Relaxed crystal structures

La2V2O3Te2 (I4/mmm), relaxed in r2SCAN:
{"group": "I4/mmm", "cell": {"a": 4.175, "c": 19.997}, "sites": [["La", "4e", 0, 0, 0.1907], ["V", "4c", 0, 0.5, 0], ["O", "2a", 0, 0, 0], ["O", "4d", 0, 0.5, 0.25], ["Te", "4e", 0, 0, 0.4019]]}

Ac2V2O3Te2 (I4/mmm), relaxed in r2SCAN:
{"group": "I4/mmm", "cell": {"a": 4.254, "c": 20.388}, "sites": [["Ac", "4e", 0, 0, 0.1877], ["V", "4c", 0, 0.5, 0], ["O", "2a", 0, 0, 0], ["O", "4d", 0, 0.5, 0.25], ["Te", "4e", 0, 0, 0.4054]]}

La2Ti2O3Se2 (I4/mmm), relaxed in r2SCAN:
{"group": "I4/mmm", "cell": {"a": 4.111, "c": 18.778}, "sites": [["La", "4e", 0, 0, 0.1856], ["Ti", "4c", 0, 0.5, 0], ["O", "2a", 0, 0, 0], ["O", "4d", 0, 0.5, 0.25], ["Se", "4e", 0, 0, 0.4049]]}

La2V2O3S2 (I4/mmm), relaxed in r2SCAN:
{"group": "I4/mmm", "cell": {"a": 4.072, "c": 17.527}, "sites": [["La", "4e", 0, 0, 0.18], ["V", "4c", 0, 0.5, 0], ["O", "2a", 0, 0, 0], ["O", "4d", 0, 0.5, 0.25], ["S", "4e", 0, 0, 0.4089]]}

Y2V2O3Se2 (I4/mmm), relaxed in r2SCAN:
{"group": "I4/mmm", "cell": {"a": 4.005, "c": 17.766}, "sites": [["Y", "4e", 0, 0, 0.1905], ["V", "4c", 0, 0.5, 0], ["O", "2a", 0, 0, 0], ["O", "4d", 0, 0.5, 0.25], ["Se", "4e", 0, 0, 0.4001]]}

La2Cr2As2O3 (I4/mmm), relaxed in r2SCAN:
{"group": "I4/mmm", "cell": {"a": 4.032, "c": 18.721}, "sites": [["La", "4e", 0, 0, 0.1835], ["Cr", "4c", 0, 0.5, 0], ["O", "2a", 0, 0, 0], ["O", "4d", 0, 0.5, 0.25], ["As", "4e", 0, 0, 0.4108]]}

La2V2As2O3 (I4/mmm), relaxed in r2SCAN:
{"group": "I4/mmm", "cell": {"a": 4.006, "c": 19.295}, "sites": [["La", "4e", 0, 0, 0.185], ["V", "4c", 0, 0.5, 0], ["O", "2a", 0, 0, 0], ["O", "4d", 0, 0.5, 0.25], ["As", "4e", 0, 0, 0.4106]]}
